Relaxed structures from a DFT study of cyclo[CCHCHCHCH] adsorbed on Al/Sc-terminated Al3Sc(111)

They can include metastable forms and reference structures, such as a clean host or a free molecule. Learned potentials proposed many of the starting structures, and made any amorphous part.

A slab (Al48C5H4Sc16), relaxed in rev-vdW-DF2 with the first 32 atoms held:
73
Lattice="11.5808 0 0 -5.7904 10.0292 0 0 0 25" pbc="T T F"
Sc 0 0 6
Al 2.895 0 6
Sc 5.79 0 6
Al 8.686 0 6
Al -1.448 2.507 6
Al 1.448 2.507 6
Al 4.343 2.507 6
Al 7.238 2.507 6
Sc -2.895 5.015 6
Al 0 5.015 6
Sc 2.895 5.015 6
Al 5.79 5.015 6
Al -4.343 7.522 6
Al -1.448 7.522 6
Al 1.448 7.522 6
Al 4.343 7.522 6
Al 1.448 0.836 8.364
Al 4.343 0.836 8.364
Al 7.238 0.836 8.364
Al 10.133 0.836 8.364
Sc 0 3.343 8.364
Al 2.895 3.343 8.364
Sc 5.79 3.343 8.364
Al 8.686 3.343 8.364
Al -1.448 5.85 8.364
Al 1.448 5.85 8.364
Al 4.343 5.85 8.364
Al 7.238 5.85 8.364
Sc -2.895 8.358 8.364
Al 0 8.358 8.364
Sc 2.895 8.358 8.364
Al 5.79 8.358 8.364
Al 0.007 1.684 10.719
Sc 2.892 1.68 10.737
Al 5.77 1.686 10.748
Al 4.331 4.172 10.711
Sc 0.003 6.7 10.712
Sc 5.789 6.693 10.721
Al -4.321 9.188 10.743
Sc 8.671 1.677 10.773
Al -1.466 4.197 10.782
Al 1.398 4.162 10.761
Al -2.893 6.685 10.785
Al 2.894 6.731 10.761
Al -1.499 9.165 10.755
Al 1.468 9.188 10.755
Al 4.303 9.181 10.766
Al 7.211 4.15 10.851
Sc 0.002 0.009 13.035
Al -1.302 2.517 13.048
Sc 2.893 5.012 13.025
Sc -0.029 9.98 13.019
Al 5.693 5.004 13.057
Al -4.309 7.628 13.132
Al 4.378 2.511 13.213
Al 0.059 5.016 13.162
Al -1.459 7.559 13.202
Al 2.865 9.978 13.25
Al 1.448 2.517 13.268
Sc -2.899 5.021 13.312
Al 1.467 7.525 13.27
Al 4.329 7.53 13.275
Al -2.909 10.014 13.258
Al 7.14 2.321 13.482
C 7.801 3.494 14.953
C 9.182 3.651 15.308
C 7.199 4.769 15.256
H 9.908 2.837 15.388
H 6.122 4.946 15.352
C 8.194 5.672 15.74
C -2.158 4.983 15.767
H -1.215 5.373 16.147
H -3.558 6.684 16.104

A slab (Al48C5H4Sc16), relaxed in rev-vdW-DF2 with the first 32 atoms held:
73
Lattice="11.5808 0 0 -5.7904 10.0292 0 0 0 25" pbc="T T F"
Sc 0 0 6
Al 2.895 0 6
Sc 5.79 0 6
Al 8.686 0 6
Al -1.448 2.507 6
Al 1.448 2.507 6
Al 4.343 2.507 6
Al 7.238 2.507 6
Sc -2.895 5.015 6
Al 0 5.015 6
Sc 2.895 5.015 6
Al 5.79 5.015 6
Al -4.343 7.522 6
Al -1.448 7.522 6
Al 1.448 7.522 6
Al 4.343 7.522 6
Al 1.448 0.836 8.364
Al 4.343 0.836 8.364
Al 7.238 0.836 8.364
Al 10.133 0.836 8.364
Sc 0 3.343 8.364
Al 2.895 3.343 8.364
Sc 5.79 3.343 8.364
Al 8.686 3.343 8.364
Al -1.448 5.85 8.364
Al 1.448 5.85 8.364
Al 4.343 5.85 8.364
Al 7.238 5.85 8.364
Sc -2.895 8.358 8.364
Al 0 8.358 8.364
Sc 2.895 8.358 8.364
Al 5.79 8.358 8.364
Sc 2.883 1.672 10.715
Sc 8.68 1.661 10.745
Al 7.233 4.154 10.729
Al -2.896 6.706 10.736
Sc -0.018 6.684 10.698
Al -4.336 9.191 10.737
Al 4.314 9.19 10.738
Al -0.003 1.716 10.766
Al 5.78 1.71 10.779
Al -1.425 4.157 10.756
Al 1.432 4.178 10.774
Al 4.353 4.174 10.794
Al 2.899 6.727 10.821
Sc 5.791 6.679 10.774
Al -1.503 9.17 10.772
Al 1.457 9.18 10.761
Sc 11.567 0.006 13.034
Sc 8.672 5.015 13.031
Sc -0.016 10.025 13.048
Al -4.286 7.599 13.09
Al 1.39 7.571 13.14
Al 1.398 2.499 13.234
Al 4.349 2.47 13.184
Al 5.785 4.897 13.25
Al -0.044 4.98 13.2
Sc 2.894 5.028 13.162
Al -1.437 2.53 13.257
Al 7.218 2.507 13.261
Al -1.475 7.523 13.262
Al -2.915 10.015 13.273
Al 2.886 9.978 13.263
Al 4.308 7.575 13.365
C 4.42 5.965 14.701
H 2.344 5.153 15.265
C 3.438 5.187 15.444
H 6.547 6.394 15.371
C 5.631 5.818 15.509
C 4.016 4.634 16.592
C 5.367 5.018 16.632
H 3.497 4.012 17.32
H 6.093 4.741 17.394
